Relaxed structures from a DFT study of CH3C(CH)NC(CH3)O adsorbed on Cu(111)

They can include metastable forms and reference structures, such as a clean host or a free molecule. Learned potentials proposed many of the starting structures, and made any amorphous part.

A slab (C5Cu64H7NO), relaxed in rev-vdW-DF2 with the first 32 atoms held:
78
Lattice="10.2041 0 0 -5.102 8.837 0 0 0 25" pbc="T T F"
Cu 1.276 0.736 6
Cu 3.826 0.736 6
Cu 6.378 0.736 6
Cu 8.929 0.736 6
Cu 0 2.946 6
Cu 2.551 2.946 6
Cu 5.102 2.946 6
Cu 7.653 2.946 6
Cu -1.276 5.155 6
Cu 1.275 5.155 6
Cu 3.826 5.155 6
Cu 6.378 5.155 6
Cu -2.551 7.364 6
Cu 0 7.364 6
Cu 2.551 7.364 6
Cu 5.102 7.364 6
Cu 0 0 8.083
Cu 2.551 0 8.083
Cu 5.102 0 8.083
Cu 7.653 0 8.083
Cu -1.276 2.209 8.083
Cu 1.275 2.209 8.083
Cu 3.826 2.209 8.083
Cu 6.378 2.209 8.083
Cu -2.551 4.418 8.083
Cu 0 4.418 8.083
Cu 2.551 4.418 8.083
Cu 5.102 4.418 8.083
Cu -3.827 6.628 8.083
Cu -1.276 6.628 8.083
Cu 1.276 6.628 8.083
Cu 3.826 6.628 8.083
Cu 2.524 1.496 10.141
Cu 1.249 3.699 10.135
Cu 3.801 3.696 10.138
Cu 2.518 5.92 10.142
Cu 5.07 5.908 10.129
Cu -3.854 8.122 10.135
Cu -1.299 8.124 10.144
Cu 1.248 8.127 10.144
Cu 3.795 8.126 10.137
Cu -0.056 1.481 10.172
Cu 5.101 1.479 10.178
Cu 7.625 1.498 10.18
Cu -1.31 3.71 10.175
Cu 6.371 3.687 10.162
Cu -2.566 5.904 10.168
Cu -0.05 5.896 10.179
Cu 1.246 0.761 12.201
Cu 3.788 0.77 12.207
Cu 0.012 2.972 12.169
Cu 2.524 2.97 12.211
Cu 5.047 2.983 12.197
Cu 7.628 2.999 12.235
Cu 1.256 5.178 12.196
Cu 3.786 5.179 12.203
Cu 6.301 5.203 12.17
Cu -2.594 7.426 12.19
Cu -0.045 7.402 12.176
Cu 2.515 7.351 12.185
Cu 5.083 7.377 12.183
Cu 8.905 0.708 12.273
Cu 6.327 0.753 12.325
Cu -1.303 5.211 12.31
C 7.566 0.527 13.87
N 8.003 2.859 14.191
O -1.736 5.08 14.271
H 2.48 8.398 14.394
C 7.986 1.568 14.691
C -2.061 4.007 14.874
H 8.767 0.19 16.134
C 8.551 1.262 16.058
H -0.717 1.815 16.227
C -2.391 4.162 16.341
H -2.645 5.213 16.515
H 6.972 3.524 16.639
H 7.856 1.524 16.868
H -1.524 3.913 16.97

A slab (C5Cu64H7NO), relaxed in rev-vdW-DF2 with the first 32 atoms held:
78
Lattice="10.2041 0 0 -5.102 8.837 0 0 0 25" pbc="T T F"
Cu 1.276 0.736 6
Cu 3.826 0.736 6
Cu 6.378 0.736 6
Cu 8.929 0.736 6
Cu 0 2.946 6
Cu 2.551 2.946 6
Cu 5.102 2.946 6
Cu 7.653 2.946 6
Cu -1.276 5.155 6
Cu 1.275 5.155 6
Cu 3.826 5.155 6
Cu 6.378 5.155 6
Cu -2.551 7.364 6
Cu 0 7.364 6
Cu 2.551 7.364 6
Cu 5.102 7.364 6
Cu 0 0 8.083
Cu 2.551 0 8.083
Cu 5.102 0 8.083
Cu 7.653 0 8.083
Cu -1.276 2.209 8.083
Cu 1.275 2.209 8.083
Cu 3.826 2.209 8.083
Cu 6.378 2.209 8.083
Cu -2.551 4.418 8.083
Cu 0 4.418 8.083
Cu 2.551 4.418 8.083
Cu 5.102 4.418 8.083
Cu -3.827 6.628 8.083
Cu -1.276 6.628 8.083
Cu 1.276 6.628 8.083
Cu 3.826 6.628 8.083
Cu 5.082 1.489 10.147
Cu 6.365 3.695 10.144
Cu -2.574 5.902 10.139
Cu 2.52 5.907 10.139
Cu 5.08 5.901 10.143
Cu -3.858 8.116 10.13
Cu -1.3 8.116 10.139
Cu 1.251 8.115 10.136
Cu 3.795 8.122 10.139
Cu -0.03 1.51 10.164
Cu 2.525 1.504 10.172
Cu 7.623 1.515 10.18
Cu -1.294 3.696 10.179
Cu 1.253 3.688 10.173
Cu 3.778 3.69 10.177
Cu -0.051 5.893 10.172
Cu 1.244 0.71 12.176
Cu 3.822 0.729 12.196
Cu 6.349 0.742 12.205
Cu 8.896 0.73 12.197
Cu 0.001 2.944 12.233
Cu 5.082 2.949 12.174
Cu 1.261 5.214 12.172
Cu 3.799 5.191 12.197
Cu 6.314 5.193 12.188
Cu -2.587 7.406 12.182
Cu -0.03 7.39 12.203
Cu 2.519 7.388 12.214
Cu 5.063 7.383 12.207
Cu 7.611 2.944 12.322
Cu 2.557 2.955 12.309
Cu -1.354 5.22 12.26
C -2.2 4.141 13.854
N 0.077 3.445 14.167
O 2.237 2.749 14.279
H 7.176 4.641 14.379
C -1.052 4.096 14.641
C 1.149 3.045 14.87
C -1.002 4.874 15.936
H -0.052 5.421 16.028
H -1.821 5.603 15.96
C 1.131 2.796 16.36
H 1.911 2.06 16.585
H 0.158 2.421 16.701
H -1.103 4.225 16.818
H 1.364 3.716 16.915

A slab (C5Cu64H7NO), relaxed in rev-vdW-DF2 with the first 32 atoms held:
78
Lattice="10.2041 0 0 -5.102 8.837 0 0 0 25" pbc="T T F"
Cu 1.276 0.736 6
Cu 3.826 0.736 6
Cu 6.378 0.736 6
Cu 8.929 0.736 6
Cu 0 2.946 6
Cu 2.551 2.946 6
Cu 5.102 2.946 6
Cu 7.653 2.946 6
Cu -1.276 5.155 6
Cu 1.275 5.155 6
Cu 3.826 5.155 6
Cu 6.378 5.155 6
Cu -2.551 7.364 6
Cu 0 7.364 6
Cu 2.551 7.364 6
Cu 5.102 7.364 6
Cu 0 0 8.083
Cu 2.551 0 8.083
Cu 5.102 0 8.083
Cu 7.653 0 8.083
Cu -1.276 2.209 8.083
Cu 1.275 2.209 8.083
Cu 3.826 2.209 8.083
Cu 6.378 2.209 8.083
Cu -2.551 4.418 8.083
Cu 0 4.418 8.083
Cu 2.551 4.418 8.083
Cu 5.102 4.418 8.083
Cu -3.827 6.628 8.083
Cu -1.276 6.628 8.083
Cu 1.276 6.628 8.083
Cu 3.826 6.628 8.083
Cu 5.07 1.502 10.143
Cu 7.623 1.488 10.13
Cu -1.301 3.702 10.134
Cu 1.253 3.704 10.144
Cu 3.8 3.707 10.145
Cu 6.348 3.705 10.136
Cu -0.026 5.914 10.14
Cu -1.301 8.117 10.135
Cu 1.251 8.115 10.138
Cu -0.013 1.484 10.17
Cu 2.502 1.477 10.179
Cu -2.605 5.898 10.17
Cu 2.551 5.897 10.178
Cu 5.075 5.914 10.179
Cu -3.86 8.128 10.175
Cu 3.822 8.104 10.163
Cu 3.811 0.759 12.194
Cu 6.34 0.76 12.203
Cu 8.856 0.78 12.174
Cu 5.069 2.934 12.188
Cu -0.04 3.003 12.192
Cu 2.506 2.981 12.176
Cu 7.639 2.954 12.182
Cu -1.299 5.177 12.199
Cu 1.238 5.188 12.207
Cu -2.536 7.389 12.166
Cu -0.026 7.387 12.211
Cu 2.498 7.401 12.2
Cu 5.076 7.414 12.236
Cu 1.249 0.789 12.312
Cu 6.364 5.122 12.263
Cu 3.772 5.172 12.327
C 5.014 4.916 13.857
N 5.52 7.238 14.176
O 0.886 0.62 14.281
H 5.039 3.945 14.374
C 5.519 5.937 14.656
C -4.507 8.371 14.875
H 6.413 4.526 16
C 6.19 5.599 15.967
H -3.067 6.15 16.076
C -4.752 8.486 16.362
H 0.101 0.694 16.578
H 4.635 7.834 16.693
H 5.56 5.839 16.836
H -3.847 8.229 16.931

A slab (C5Cu64H7NO), relaxed in rev-vdW-DF2 with the first 32 atoms held:
78
Lattice="10.2041 0 0 -5.102 8.837 0 0 0 25" pbc="T T F"
Cu 1.276 0.736 6
Cu 3.826 0.736 6
Cu 6.378 0.736 6
Cu 8.929 0.736 6
Cu 0 2.946 6
Cu 2.551 2.946 6
Cu 5.102 2.946 6
Cu 7.653 2.946 6
Cu -1.276 5.155 6
Cu 1.275 5.155 6
Cu 3.826 5.155 6
Cu 6.378 5.155 6
Cu -2.551 7.364 6
Cu 0 7.364 6
Cu 2.551 7.364 6
Cu 5.102 7.364 6
Cu 0 0 8.083
Cu 2.551 0 8.083
Cu 5.102 0 8.083
Cu 7.653 0 8.083
Cu -1.276 2.209 8.083
Cu 1.275 2.209 8.083
Cu 3.826 2.209 8.083
Cu 6.378 2.209 8.083
Cu -2.551 4.418 8.083
Cu 0 4.418 8.083
Cu 2.551 4.418 8.083
Cu 5.102 4.418 8.083
Cu -3.827 6.628 8.083
Cu -1.276 6.628 8.083
Cu 1.276 6.628 8.083
Cu 3.826 6.628 8.083
Cu -0.027 1.498 10.141
Cu 7.625 1.483 10.136
Cu -1.303 3.702 10.14
Cu 1.244 3.708 10.136
Cu 3.803 3.701 10.14
Cu 6.356 3.698 10.139
Cu 5.076 5.91 10.141
Cu -3.853 8.112 10.134
Cu 3.798 8.113 10.133
Cu 2.543 1.474 10.168
Cu 5.061 1.483 10.171
Cu -2.548 5.888 10.169
Cu -0.034 5.921 10.183
Cu 2.499 5.898 10.174
Cu -1.295 8.124 10.173
Cu 1.228 8.107 10.17
Cu 1.225 0.75 12.186
Cu 6.377 0.778 12.188
Cu 8.897 0.753 12.204
Cu -0.036 2.925 12.181
Cu 7.603 2.948 12.189
Cu 2.524 2.984 12.166
Cu 5.077 3.001 12.194
Cu 3.794 5.184 12.203
Cu 6.34 5.171 12.204
Cu -2.63 7.367 12.159
Cu 2.545 7.401 12.187
Cu 5.063 7.382 12.211
Cu 3.795 0.797 12.304
Cu -1.317 5.109 12.311
Cu 1.246 5.173 12.278
Cu -0.045 7.429 12.251
C -0.038 4.938 13.875
N -0.358 7.282 14.214
O 3.878 0.546 14.282
H 0.199 4.002 14.401
C -0.018 6.031 14.725
C -0.949 8.287 14.873
C 0.483 5.878 16.141
H 1.086 4.965 16.218
C -1.435 8.185 16.3
H 1.112 6.735 16.428
H 3.005 0.199 16.494
H -1.988 7.249 16.461
H -0.333 5.802 16.873
H -0.602 8.218 17.015

A slab (C5Cu64H7NO), relaxed in rev-vdW-DF2 with the first 32 atoms held:
78
Lattice="10.2041 0 0 -5.102 8.837 0 0 0 25" pbc="T T F"
Cu 1.276 0.736 6
Cu 3.826 0.736 6
Cu 6.378 0.736 6
Cu 8.929 0.736 6
Cu 0 2.946 6
Cu 2.551 2.946 6
Cu 5.102 2.946 6
Cu 7.653 2.946 6
Cu -1.276 5.155 6
Cu 1.275 5.155 6
Cu 3.826 5.155 6
Cu 6.378 5.155 6
Cu -2.551 7.364 6
Cu 0 7.364 6
Cu 2.551 7.364 6
Cu 5.102 7.364 6
Cu 0 0 8.083
Cu 2.551 0 8.083
Cu 5.102 0 8.083
Cu 7.653 0 8.083
Cu -1.276 2.209 8.083
Cu 1.275 2.209 8.083
Cu 3.826 2.209 8.083
Cu 6.378 2.209 8.083
Cu -2.551 4.418 8.083
Cu 0 4.418 8.083
Cu 2.551 4.418 8.083
Cu 5.102 4.418 8.083
Cu -3.827 6.628 8.083
Cu -1.276 6.628 8.083
Cu 1.276 6.628 8.083
Cu 3.826 6.628 8.083
Cu -0.031 1.481 10.144
Cu 5.075 1.487 10.135
Cu 7.621 1.483 10.14
Cu -1.305 3.694 10.134
Cu -2.586 5.906 10.136
Cu -0.028 5.91 10.13
Cu -3.861 8.111 10.145
Cu -1.317 8.114 10.143
Cu 1.251 8.114 10.138
Cu 2.523 1.514 10.179
Cu 1.26 3.688 10.17
Cu 3.787 3.698 10.175
Cu 6.345 3.725 10.17
Cu 2.546 5.894 10.163
Cu 5.069 5.904 10.179
Cu 3.822 8.098 10.178
Cu 3.799 0.739 12.194
Cu 6.345 0.747 12.211
Cu 1.222 0.758 12.177
Cu 8.882 0.753 12.207
Cu 5.088 2.92 12.166
Cu -0.07 2.952 12.192
Cu 7.622 2.955 12.198
Cu -1.29 5.163 12.182
Cu 1.201 5.196 12.174
Cu 3.771 5.153 12.236
Cu -2.558 7.399 12.188
Cu -0.039 7.385 12.203
Cu 2.493 7.392 12.2
Cu 2.492 2.942 12.312
Cu 6.4 5.183 12.262
Cu 5.06 7.403 12.327
C 5.904 6.456 13.856
N 4.147 4.857 14.176
O 2.456 3.345 14.282
H -3.445 6.919 14.373
C 5.274 5.507 14.655
C 3.254 4.139 14.876
C 5.905 5.093 15.964
H 6.947 5.433 15.994
H 5.9 3.998 16.072
C 3.035 4.291 16.363
H 2.006 3.983 16.582
H 3.19 5.325 16.695
H 5.387 5.519 16.835
H 3.713 3.638 16.929
